Relaxed point defects in LiZn10In3Au14 (R3)

Each is one defect in a periodic cell, named by the atoms that it adds and removes. Nearby atoms may have rearranged, and its site needn't be the most stable one. Unless it was free, the lattice is the bulk crystal's, which may come from another functional.

One interstitial H atom (Au28HIn6Li2Zn20), relaxed in r2SCAN with the lattice free:
57
Lattice="3.5662 6.0905 0.268 0.0049 -12.1839 -0.391 -0.4248 -20.9776 -22.829" pbc="T T T"
Li -0.383 -20.91 -22.81
Au 0.688 -26.439 -22.024
Au 0.322 -23.372 -21.945
Au 1.375 -19.138 -21.781
Zn 2.445 -24.675 -21.08
Zn 2.054 -21.58 -20.979
Zn 1.427 -16.685 -20.831
Au 3.155 -14.916 -19.874
Li 3.118 -18.981 -19.747
Au 0.241 -27.552 -19.191
Au 1.337 -23.289 -19.048
Au 0.6 -18.395 -18.903
Zn 1.36 -20.805 -18.093
Zn 2.398 -16.673 -17.97
Zn 1.951 -13.565 -17.852
Au 3.089 -19.079 -17.073
Zn 3.057 -10.991 -16.573
Au 0.566 -22.602 -16.188
Au 0.111 -19.557 -16.046
Au 1.26 -15.287 -15.896
Zn 2.337 -20.821 -15.18
Zn 1.917 -17.774 -15.042
Zn 1.12 -12.82 -14.755
Au 2.987 -11.112 -13.92
In 3.055 -15.31 -13.615
Au 1.368 -19.389 -13.045
Au 0.372 -14.659 -12.908
Au 0.147 -11.634 -12.358
In 2.372 -13.041 -11.711
In 1.14 -16.948 -11.493
In 1.775 -9.509 -11.084
H 2.088 -14.12 -9.804
Au 0.286 -19.902 -9.692
In 0.049 -11.817 -9.509
Au 1.073 -17.234 -8.757
Au 0.836 -14.275 -8.521
Au 1.895 -9.993 -8.353
Zn 2.596 -12.454 -7.419
Zn 1.979 -7.482 -7.33
Zn 2.989 -3.436 -7.135
In 0.157 -15.963 -6.384
Au 0.174 -11.915 -6.393
Au 1.145 -9.274 -5.277
Au 0.91 -6.33 -5.181
Au 2.027 -1.95 -5.012
Zn 1.958 -11.724 -4.329
Zn 3.04 -7.555 -4.178
Zn 2.595 -4.486 -4.069
Zn 0.116 -7.958 -3.147
Au 0.13 -3.898 -3.139
Au 0.799 -10.421 -2.315
Au 1.874 -6.2 -2.165
Au 1.195 -1.289 -2.024
Zn 2.577 -8.615 -1.242
Zn 1.903 -3.773 -1.099
Zn 2.916 0.48 -0.952
Au 0.081 -8.058 -0.473
